Relaxed structures from a DFT study of Cl on O's site in amorphous In-Ga-Zn oxide (In:Ga:Zn = 5:1:3)

They can include metastable forms and reference structures, such as a clean host or a free molecule. Learned potentials proposed many of the starting structures, and made any amorphous part.

A periodic cell (ClGa8In40O95Zn24, charge +1), relaxed in r2SCAN:
168
Lattice="12.9703 0 0 0 12.9703 0 0 0 12.9703" pbc="T T T"
O 11.707 9.586 0.043
Ga 4.872 8.293 0.061
O 7.765 0.997 0.212
In 3.678 5.028 0.171
O 3.389 2.872 0.315
O 10.85 3.6 0.323
O 3.555 9.536 0.302
O 12.736 12.113 0.525
O 5.444 12.136 0.685
In 6.206 2.884 0.818
Zn 0.841 0.665 0.909
In 9.225 2.306 0.895
O 9.203 11.308 0.899
O 0.997 7.796 0.992
O 9.685 8.03 1.234
O 5.584 4.945 1.262
In 7.406 12.288 1.41
O 0.743 2.57 1.528
In 7.252 6.272 1.591
O 5.821 7.851 1.614
O 12.281 5.706 1.75
In 11.046 12.237 1.661
In 12.771 9.398 1.833
Zn 12.148 3.722 1.878
O 9.22 5.503 1.876
O 10.524 1.175 1.996
O 2.511 0.414 2.166
O 3.01 4.956 2.242
Zn 3.065 9.373 2.185
O 5.104 1.867 2.344
O 7.789 2.992 2.342
In 9.21 9.723 2.327
In 2.859 2.674 2.361
O 1.463 10.402 2.382
In 4.438 12.552 2.417
In 1.232 6.371 2.64
In 10.624 6.857 2.831
O 7.322 10.502 2.837
O 11.112 10.544 2.903
O 2.954 7.583 3.092
O 7.932 0.232 3.224
In 4.698 5.98 3.225
Zn 5.854 9.2 3.173
O 4.337 10.511 3.268
O 12.413 7.925 3.366
In 1.395 12.095 3.451
O 12.471 12.9 3.517
O 11.093 3.455 3.559
In 8.951 4.332 3.64
O 6.955 5.718 3.651
Zn 11.25 1.556 3.796
In 6.724 1.84 3.836
O 9.162 8.26 3.796
O 0.844 4.844 4.051
O 5.288 12.911 4.302
O 2.783 2.653 4.444
O 5.311 7.79 4.479
Zn 12.005 4.749 4.726
O 10.21 5.788 4.682
In 7.725 11.767 4.656
O 8.268 2.992 5.012
In 11.571 11.692 5.027
Ga 2.25 4.315 5.106
O 3.757 5.44 5.124
Ga 12.758 8.493 5.122
O 0.237 10.295 5.093
O 2.622 12.333 5.101
Zn 6.978 6.967 5.186
In 3.197 7.82 5.156
Ga 9.494 8.965 5.429
O 9.635 10.842 5.44
In 4.618 11.126 5.392
In 3.855 1.177 5.522
O 10.845 0.784 5.562
O 1.13 7.365 5.579
O 6.586 10.365 5.639
O 5.73 2.259 5.682
O 11.122 8.335 6.054
O 3.16 9.766 6.084
O 8.134 0.086 6.324
Zn 9.338 1.918 6.292
Zn 6.942 3.773 6.286
O 8.137 8.099 6.419
O 12.2 5.347 6.574
In 1.581 11.212 6.57
O 6.566 5.615 6.669
In 10.472 6.463 6.833
O 1.715 4.321 6.92
O 12.708 12.114 6.932
O 5.021 12.544 6.999
O 3.323 7.187 7.168
Ga 7.097 9.523 7.232
In 6.543 0.99 7.309
Zn 11.834 0.995 7.307
O 2.863 1.216 7.307
In 4.539 5.587 7.317
Zn 9.297 11.88 7.297
O 7.846 2.594 7.576
In 1.267 6.417 7.56
O 10.65 2.72 7.753
In 12.471 3.8 7.937
Zn 2.673 2.968 7.988
O 4.516 3.683 8.022
O 9.282 5.408 8.138
In 3.351 9.073 8.124
O 5.527 9.397 8.085
O 8.539 10.337 8.115
O 1.182 8.489 8.202
O 0.301 1.941 8.29
O 2.678 11.263 8.401
O 10.62 12.719 8.454
In 7.371 6.137 8.615
In 3.916 0.083 8.744
Zn 12.277 11.541 8.71
O 10.996 7.561 8.86
In 9.034 3.373 9.097
O 5.367 6.672 9.125
O 12.769 5.452 9.186
O 5.821 1.102 9.301
In 9.662 9.099 9.344
O 2.493 5.592 9.396
O 7.831 7.946 9.531
O 11.606 10.046 9.722
O 7.16 4.298 9.763
In 12.921 8.417 9.815
Zn 5.574 8.612 9.841
O 3.128 1.849 9.936
In 5.234 3.146 9.873
Zn 10.91 5.971 9.896
Ga 10.055 0.223 10.114
O 8.746 1.445 10.143
O 0.541 12.217 10.138
In 0.985 1.362 10.157
O 3.599 9.112 10.179
Zn 3.987 6.265 10.417
In 2.416 10.88 10.495
O 10.165 4.366 10.644
Ga 1.141 5.287 10.601
O 0.488 3.429 10.859
O 3.978 12.205 10.972
In 7.064 0.738 11.147
O 0.661 7.06 11.193
O 10.302 11.816 11.234
O 4.843 4.661 11.321
O 0.984 9.735 11.365
O 7.109 11.673 11.351
Cl 11.57 1.248 11.522
Zn 11.655 3.507 11.5
Zn 7.652 8.048 11.489
O 9.277 9.129 11.48
Zn 6.771 4.906 11.596
In 12.312 11.127 11.663
O 5.583 2.042 11.843
O 6.005 9.061 11.767
In 3.684 1.17 11.957
O 10.968 6.632 11.997
Zn 5.353 11.036 11.986
Zn 8.764 10.975 11.953
O 1.63 1.084 12.154
O 3.769 6.993 12.286
Zn 2.075 8.312 12.341
O 7.736 6.408 12.448
O 1.594 5.075 12.506
Ga 10.495 8.313 12.601
Zn 1.381 3.133 12.701
O 7.944 3.709 12.678
In 9.545 5.178 12.689
Zn 12.915 6.413 12.95

A periodic cell (ClGa8In40O95Zn24, charge +1), relaxed in HSE06:
168
Lattice="12.9703 0 0 0 12.9703 0 0 0 12.9703" pbc="T T T"
In 3.721 5.001 0.111
Ga 4.848 8.267 0.064
O 11.739 9.586 0.052
O 7.749 0.97 0.215
O 3.382 2.868 0.29
O 10.877 3.601 0.335
O 3.522 9.486 0.325
O 12.733 12.149 0.51
O 5.501 12.054 0.732
In 9.269 2.261 0.835
In 6.296 2.771 0.765
Zn 0.889 0.671 0.884
O 5.733 4.811 0.869
O 9.201 11.283 0.914
O 0.984 7.796 1.003
O 9.761 8.037 1.261
In 7.434 12.268 1.441
O 0.794 2.581 1.528
In 7.183 6.168 1.598
O 5.723 7.765 1.647
In 11.061 12.201 1.648
O 12.288 5.707 1.769
Zn 12.202 3.725 1.859
O 9.182 5.495 1.916
In 12.752 9.374 1.868
O 10.481 1.112 2.003
O 2.531 0.42 2.166
O 3.139 5.025 2.199
Zn 3.031 9.407 2.2
O 5.142 1.864 2.303
In 2.912 2.7 2.331
O 7.856 2.956 2.325
In 9.22 9.698 2.345
O 1.416 10.414 2.411
In 4.449 12.566 2.392
In 1.23 6.39 2.628
In 10.611 6.846 2.845
O 7.351 10.475 2.872
O 11.106 10.532 2.899
O 2.877 7.635 3.168
Zn 5.831 9.223 3.173
O 7.868 0.213 3.26
In 4.609 6.153 3.285
O 4.32 10.543 3.265
O 12.407 7.908 3.395
In 1.409 12.122 3.441
O 12.472 12.858 3.531
O 11.18 3.398 3.551
In 9.133 4.191 3.587
O 6.698 5.757 3.6
Zn 11.271 1.496 3.787
In 6.729 1.869 3.816
O 9.172 8.238 3.807
O 0.892 4.868 4.023
O 5.198 12.954 4.289
O 2.827 2.712 4.4
O 10.241 5.729 4.647
O 5.24 7.904 4.55
Zn 12.061 4.743 4.712
In 7.765 11.755 4.685
O 8.295 3.007 4.999
In 11.576 11.673 5.049
Ga 2.264 4.343 5.118
O 2.571 12.35 5.115
O 3.723 5.509 5.163
Zn 6.891 6.978 5.179
In 3.125 7.881 5.224
Ga 12.72 8.462 5.16
O 0.194 10.254 5.153
Ga 9.465 8.94 5.444
O 9.641 10.819 5.445
In 4.593 11.168 5.378
In 3.847 1.213 5.481
O 10.839 0.761 5.563
O 5.75 2.271 5.649
O 1.092 7.358 5.662
O 6.558 10.441 5.666
O 11.073 8.273 6.067
O 3.148 9.816 6.118
Zn 9.331 1.918 6.314
Zn 6.963 3.792 6.263
O 8.139 0.084 6.351
O 8.063 8.13 6.387
O 12.172 5.273 6.567
In 1.557 11.221 6.575
O 6.565 5.63 6.665
In 10.48 6.4 6.83
O 1.717 4.337 6.918
O 12.69 12.094 6.951
O 5.007 12.574 6.984
O 3.331 7.234 7.208
Ga 7.072 9.549 7.225
In 6.531 1.005 7.274
Zn 11.811 0.979 7.313
O 2.88 1.285 7.252
In 4.551 5.635 7.292
Zn 9.282 11.863 7.33
O 7.817 2.612 7.587
In 1.301 6.421 7.621
O 10.627 2.715 7.774
Zn 2.708 3.014 7.998
O 4.537 3.741 8.01
In 12.457 3.783 7.953
O 9.239 5.4 8.091
O 5.528 9.435 8.114
O 8.547 10.298 8.116
O 1.207 8.499 8.245
In 3.364 9.12 8.152
O 0.265 1.93 8.295
O 2.653 11.317 8.409
O 10.605 12.711 8.477
In 7.364 6.136 8.632
In 3.887 0.124 8.69
Zn 12.257 11.539 8.737
O 10.997 7.553 8.873
In 9.027 3.387 9.105
O 5.375 6.697 9.103
O 12.776 5.44 9.172
O 5.806 1.121 9.264
O 2.466 5.604 9.387
In 9.653 9.063 9.356
O 7.836 7.922 9.567
O 11.587 10.034 9.743
In 5.341 3.172 9.804
O 7.191 4.331 9.817
In 12.926 8.444 9.823
O 3.074 1.819 9.875
Zn 10.958 5.992 9.943
Zn 5.59 8.626 9.857
Ga 10.056 0.226 10.133
In 0.958 1.36 10.148
O 8.738 1.435 10.142
O 3.625 9.185 10.189
O 0.52 12.225 10.155
Zn 3.996 6.24 10.374
In 2.423 10.921 10.5
O 10.181 4.381 10.624
Ga 1.136 5.292 10.605
O 0.484 3.434 10.857
O 3.978 12.228 10.999
In 7.059 0.713 11.116
O 4.793 4.616 11.215
O 0.634 7.064 11.185
O 0.999 9.756 11.347
O 7.127 11.666 11.318
O 10.32 11.835 11.266
Cl 11.561 1.258 11.535
Zn 11.647 3.51 11.489
Zn 7.663 8.024 11.525
O 9.29 9.114 11.496
Zn 6.709 4.871 11.721
In 12.323 11.126 11.674
O 5.599 2.017 11.801
O 6.012 9.043 11.807
In 3.676 1.225 11.871
O 10.969 6.621 12.03
Zn 5.375 11.046 11.977
Zn 8.78 10.968 11.954
O 1.638 1.1 12.123
O 3.781 6.97 12.247
Zn 2.065 8.316 12.341
O 1.605 5.083 12.497
O 7.765 6.391 12.491
O 8.054 3.633 12.624
Ga 10.519 8.316 12.611
Zn 1.391 3.14 12.686
In 9.545 5.163 12.707
Zn 12.916 6.409 12.956

A periodic cell (ClGa8In40O95Zn24, charge -1), relaxed in r2SCAN:
168
Lattice="12.9703 0 0 0 12.9703 0 0 0 12.9703" pbc="T T T"
Ga 4.934 8.237 0.052
O 7.656 1.025 0.25
In 3.704 5.008 0.165
O 3.354 2.879 0.314
O 10.905 3.504 0.331
O 3.846 9.697 0.297
O 5.038 12.544 0.538
O 12.593 12.166 0.566
O 9.19 11.322 0.837
In 6.331 2.833 0.857
Zn 0.809 0.653 0.953
In 9.398 1.98 1.006
O 1.006 7.836 0.954
In 7.232 12.133 1.121
O 5.635 4.926 1.239
O 9.687 7.99 1.192
O 0.743 2.592 1.508
In 7.304 6.266 1.584
O 12.289 5.706 1.742
O 5.779 7.762 1.652
In 10.856 12.49 1.724
In 12.815 9.496 1.781
Zn 12.176 3.728 1.872
O 9.255 5.473 1.89
O 2.528 0.508 2.204
O 3.01 5.051 2.217
Zn 3.191 9.543 2.177
In 9.331 9.741 2.244
O 1.538 10.497 2.307
O 5.048 2.1 2.433
In 2.841 2.74 2.368
O 7.922 2.847 2.384
In 4.552 12.774 2.525
In 1.241 6.47 2.628
O 7.391 10.416 2.655
In 10.666 6.85 2.812
O 11.224 10.551 2.751
O 7.005 0.062 2.995
In 4.727 6.085 3.136
O 2.972 7.717 3.057
O 12.476 7.932 3.318
Zn 5.944 9.272 3.264
O 4.465 10.655 3.261
In 1.402 12.167 3.442
O 12.504 0.073 3.468
O 11.062 3.316 3.49
In 8.959 4.282 3.628
O 6.984 5.713 3.643
O 9.833 12.746 3.632
O 9.278 8.28 3.748
Zn 11.06 1.467 3.942
In 6.64 1.911 3.908
O 0.817 4.923 4.022
In 8.02 11.853 4.414
O 4.977 0.151 4.503
O 2.689 2.768 4.457
O 5.352 7.841 4.477
O 10.259 5.716 4.643
Zn 11.998 4.631 4.695
In 11.469 11.747 4.858
O 3.775 5.546 5.043
O 0.165 10.303 5.042
O 8.275 2.974 5.053
Ga 2.246 4.459 5.075
In 3.227 7.846 5.134
Ga 12.76 8.491 5.085
Zn 6.958 6.928 5.2
O 2.487 12.396 5.169
Ga 9.54 8.895 5.423
In 4.668 11.232 5.42
O 6.694 10.502 5.477
In 3.675 1.317 5.569
O 1.144 7.386 5.593
O 9.705 10.733 5.552
O 10.972 0.945 5.791
O 5.69 2.322 5.784
O 11.152 8.207 6.041
O 3.2 9.803 6.025
O 8.148 0.092 6.222
Zn 9.362 1.88 6.395
Zn 6.979 3.751 6.361
O 8.113 8.118 6.368
In 1.529 11.151 6.535
O 12.177 5.14 6.573
O 6.528 5.587 6.673
In 10.511 6.352 6.827
O 1.879 4.457 6.907
O 12.701 12.076 6.947
Ga 7.104 9.62 7.082
O 3.352 7.219 7.153
Zn 9.296 11.861 7.234
O 5.127 12.382 7.178
In 6.537 0.934 7.284
In 4.494 5.56 7.334
Zn 11.992 0.961 7.409
O 2.933 1.21 7.426
O 7.873 2.522 7.614
In 1.31 6.448 7.586
Zn 2.598 2.981 8.005
O 5.573 9.369 7.993
O 10.655 2.622 8.063
O 4.446 3.689 8.116
In 12.37 3.772 8.113
O 9.247 5.335 8.086
In 3.407 9.113 8.075
O 8.47 10.373 8.142
O 1.19 8.513 8.213
O 0.46 2.011 8.307
O 2.664 11.233 8.359
O 10.602 12.673 8.428
In 7.354 6.089 8.607
Zn 12.249 11.489 8.695
In 3.977 0.033 8.827
O 10.978 7.52 8.85
O 5.364 6.668 9.099
In 8.979 3.325 9.2
O 12.777 5.487 9.202
O 5.871 1.062 9.337
In 9.636 9.077 9.28
O 2.494 5.659 9.42
O 7.855 7.885 9.505
O 11.58 10.017 9.722
O 7.127 4.27 9.776
In 12.9 8.415 9.809
Zn 5.641 8.608 9.773
In 5.128 3.085 9.958
Zn 10.91 5.984 9.97
Ga 10.026 0.206 10.059
O 3.2 1.785 10.062
O 3.629 9.087 10.136
O 0.532 12.18 10.135
In 1.092 1.316 10.195
O 8.686 1.374 10.208
Zn 4.005 6.329 10.424
In 2.371 10.836 10.419
Ga 1.155 5.29 10.615
O 10.19 4.344 10.664
O 0.522 3.42 10.84
O 3.941 12.13 10.921
In 6.997 0.69 11.2
O 0.636 7.061 11.189
O 10.251 11.796 11.181
Cl 11.627 1.223 11.342
O 4.836 4.723 11.325
O 9.297 9.068 11.429
O 0.994 9.723 11.389
Zn 11.694 3.477 11.522
Zn 7.701 7.938 11.459
Zn 6.781 4.826 11.635
O 6.052 8.905 11.709
In 12.273 11.152 11.696
O 6.985 11.628 11.848
O 5.559 2.071 11.861
Zn 8.779 10.885 11.928
O 10.974 6.56 12.008
O 1.661 1.011 12.208
In 3.754 0.996 12.198
Zn 5.055 10.955 12.179
O 3.701 7.037 12.323
Zn 2.036 8.239 12.271
O 1.593 5.079 12.501
O 7.787 6.336 12.456
Ga 10.509 8.257 12.567
Zn 1.419 3.104 12.68
O 7.979 3.645 12.685
In 9.563 5.053 12.736
O 11.739 9.519 12.934
Zn 12.914 6.398 12.957

A periodic cell (ClGa8In40O95Zn24, charge -1), relaxed in HSE06:
168
Lattice="12.9703 0 0 0 12.9703 0 0 0 12.9703" pbc="T T T"
In 3.683 4.971 0.087
Ga 4.84 8.197 0.056
O 7.666 0.986 0.211
O 3.232 2.85 0.229
O 10.873 3.572 0.236
O 3.591 9.504 0.335
O 5.282 12.201 0.622
In 9.392 2.062 0.844
In 6.39 2.717 0.762
O 5.724 4.733 0.809
O 9.25 11.329 0.799
O 12.613 12.166 0.792
Zn 0.897 0.647 0.946
O 0.93 7.865 0.965
O 9.878 8.044 1.164
In 7.33 12.119 1.153
O 0.764 2.566 1.507
In 7.154 6.095 1.577
O 5.616 7.573 1.609
O 12.267 5.691 1.724
Zn 12.156 3.709 1.766
In 12.795 9.547 1.787
In 10.779 12.634 1.803
O 9.169 5.501 1.898
O 2.588 0.499 2.207
O 3.087 5.067 2.153
Zn 3.158 9.528 2.246
In 9.341 9.716 2.204
O 5.086 2.024 2.328
In 2.901 2.748 2.315
O 7.944 2.849 2.325
O 1.5 10.486 2.447
In 4.586 12.727 2.462
In 1.156 6.472 2.617
O 7.474 10.44 2.722
In 10.648 6.826 2.793
O 11.191 10.595 2.762
O 7.211 0.095 3.044
In 4.583 6.274 3.168
O 2.836 7.712 3.157
O 12.448 7.921 3.321
O 4.428 10.674 3.303
O 11.141 3.219 3.412
In 9.159 4.118 3.521
In 1.511 12.206 3.49
O 6.638 5.711 3.574
Zn 6.013 9.458 3.567
O 9.258 8.248 3.691
In 6.664 1.931 3.846
O 12.666 0.046 3.883
O 10.053 12.833 3.945
O 0.797 4.914 3.997
Zn 11.338 1.465 4.218
O 4.989 0.186 4.421
O 2.766 2.823 4.396
O 5.255 7.953 4.549
In 8.125 11.877 4.466
O 10.265 5.632 4.564
Zn 11.998 4.52 4.715
In 11.542 11.434 4.759
O 8.277 2.987 4.98
Ga 2.214 4.481 5.065
O 3.703 5.608 5.069
Ga 12.695 8.326 5.131
O 0.175 10.106 5.143
Zn 6.802 6.873 5.174
In 3.117 7.855 5.224
O 2.548 12.341 5.247
Ga 9.472 8.803 5.389
O 6.647 10.545 5.43
In 4.589 11.31 5.435
In 3.775 1.404 5.518
O 9.693 10.644 5.537
O 1.07 7.261 5.703
O 5.786 2.317 5.766
O 11.053 8.058 5.986
O 11.225 1.994 6.128
O 3.184 9.801 6.083
O 8.25 0.093 6.261
Zn 9.329 1.859 6.281
O 7.998 8.097 6.289
Zn 7.123 3.789 6.372
O 11.967 4.927 6.607
In 1.504 11.085 6.565
O 6.469 5.571 6.668
In 10.392 6.225 6.829
O 1.812 4.457 6.874
O 12.635 11.951 6.908
Ga 7.052 9.611 7.018
O 5.187 12.415 7.149
Zn 12.232 0.819 7.242
O 3.329 7.222 7.213
In 6.599 0.958 7.266
O 2.985 1.247 7.329
In 4.459 5.548 7.282
Zn 9.32 11.79 7.3
O 8.011 2.492 7.619
In 1.31 6.419 7.686
O 9.004 5.109 7.869
Zn 2.518 2.974 7.965
O 5.567 9.391 7.993
In 12.239 3.599 8.093
O 4.373 3.698 8.076
In 3.43 9.123 8.111
O 8.45 10.29 8.083
O 1.231 8.537 8.242
O 0.52 1.982 8.286
O 10.617 12.827 8.291
O 2.658 11.292 8.383
In 7.3 6.069 8.631
In 3.978 0.072 8.741
O 10.677 7.337 8.67
Zn 12.063 11.493 8.753
O 5.322 6.668 9.07
O 12.73 5.37 9.191
In 9.566 8.969 9.236
O 5.867 1.12 9.267
O 10.878 2.491 9.281
In 8.876 3.371 9.334
O 2.419 5.623 9.411
O 7.75 7.854 9.593
O 11.501 9.855 9.557
O 7.031 4.278 9.827
Zn 5.68 8.58 9.765
Ga 10.286 0.633 9.936
In 5.124 3.092 9.879
In 0.097 8.611 9.906
O 3.135 1.738 9.996
Zn 11.039 6.099 10.041
O 3.683 9.178 10.148
O 0.432 12.218 10.084
In 1.011 1.321 10.233
O 8.693 1.417 10.276
Zn 3.963 6.275 10.37
In 2.466 10.922 10.453
Ga 1.088 5.276 10.611
O 10.015 4.604 10.686
O 0.475 3.359 10.89
O 10.467 11.989 10.918
O 4.078 12.152 10.903
In 7.016 0.658 11.13
O 0.643 7.108 11.142
Zn 11.466 3.391 11.194
O 4.717 4.638 11.22
O 9.303 9.157 11.406
O 1.04 9.872 11.407
Zn 7.697 8.04 11.572
O 7.165 11.638 11.641
Zn 6.676 4.817 11.746
Cl 11.725 1.207 11.85
O 5.543 1.986 11.817
O 5.997 8.984 11.797
Zn 9.024 11.107 11.777
In 12.359 11.383 11.801
In 3.7 1.062 12.015
O 11.023 6.679 12.004
Zn 5.305 10.928 12.008
O 1.699 0.707 12.153
O 3.694 6.972 12.239
Zn 2.084 8.352 12.393
O 1.523 5.115 12.482
O 7.751 6.376 12.487
Ga 10.58 8.393 12.504
O 8.068 3.596 12.633
Zn 1.29 3.172 12.698
In 9.546 5.149 12.723
Zn 12.89 6.444 12.929
O 11.794 9.667 12.885
